Relaxed crystal structures

Sr2Nb16PO28 (Pm), no spin, relaxed in r2SCAN:
{"group": "Pm", "cell": {"a": 9.367, "b": 6.001, "c": 10.394, "beta": 90.59}, "sites": [["Sr", "1a", 0, 0, 0], ["Sr", "1a", 0.4788, 0, 0.4918], ["Nb", "1a", 0.107, 0, 0.6643], ["Nb", "1a", 0.3694, 0, 0.148], ["Nb", "1a", 0.6034, 0, 0.823], ["Nb", "1a", 0.8384, 0, 0.3155], ["Nb", "1b", 0.1073, 0.5, 0.1525], ["Nb", "1b", 0.3718, 0.5, 0.6508], ["Nb", "1b", 0.5909, 0.5, 0.3192], ["Nb", "1b", 0.8687, 0.5, 0.8349], ["Nb", "2c", 0.1433, 0.2931, 0.3965], ["Nb", "2c", 0.3626, 0.2324, 0.9096], ["Nb", "2c", 0.6113, 0.2321, 0.0602], ["Nb", "2c", 0.8507, 0.2316, 0.5718], ["P", "1a", 0.0051, 0, 0.4667], ["O", "1a", 0.2246, 0, 0.8322], ["O", "1a", 0.2637, 0, 0.3331], ["O", "1a", 0.7129, 0, 0.6412], ["O", "1a", 0.7545, 0, 0.1335], ["O", "1b", 0.2566, 0.5, 0.8039], ["O", "1b", 0.2697, 0.5, 0.2779], ["O", "1b", 0.4862, 0.5, 0.4847], ["O", "1b", 0.4869, 0.5, 0.9858], ["O", "1b", 0.7147, 0.5, 0.169], ["O", "1b", 0.7547, 0.5, 0.668], ["O", "1b", 0.986, 0.5, 0.9852], ["O", "1b", 0.9917, 0.5, 0.4922], ["O", "2c", 0.0041, 0.2456, 0.2271], ["O", "2c", 0.228, 0.2412, 0.0651], ["O", "2c", 0.252, 0.2456, 0.5743], ["O", "2c", 0.4813, 0.2471, 0.7347], ["O", "2c", 0.4968, 0.2409, 0.235], ["O", "2c", 0.721, 0.2459, 0.401], ["O", "2c", 0.7439, 0.2486, 0.8995], ["O", "2c", 0.9771, 0.2464, 0.7418]]}

SrNb8O14 (Pbam), relaxed in PBEsol:
{"group": "Pbam", "cell": {"a": 9.197, "b": 10.229, "c": 5.918}, "sites": [["Sr", "2a", 0, 0, 0], ["Nb", "4g", 0.1201, 0.335, 0], ["Nb", "4h", 0.1156, 0.8361, 0.5], ["Nb", "8i", 0.1262, 0.5772, 0.2332], ["O", "2b", 0, 0, 0.5], ["O", "2d", 0, 0.5, 0.5], ["O", "4g", 0.2357, 0.1515, 0], ["O", "4h", 0.2362, 0.6792, 0.5], ["O", "8i", 0.0043, 0.7533, 0.2459], ["O", "8i", 0.2391, 0.9135, 0.2451]]}
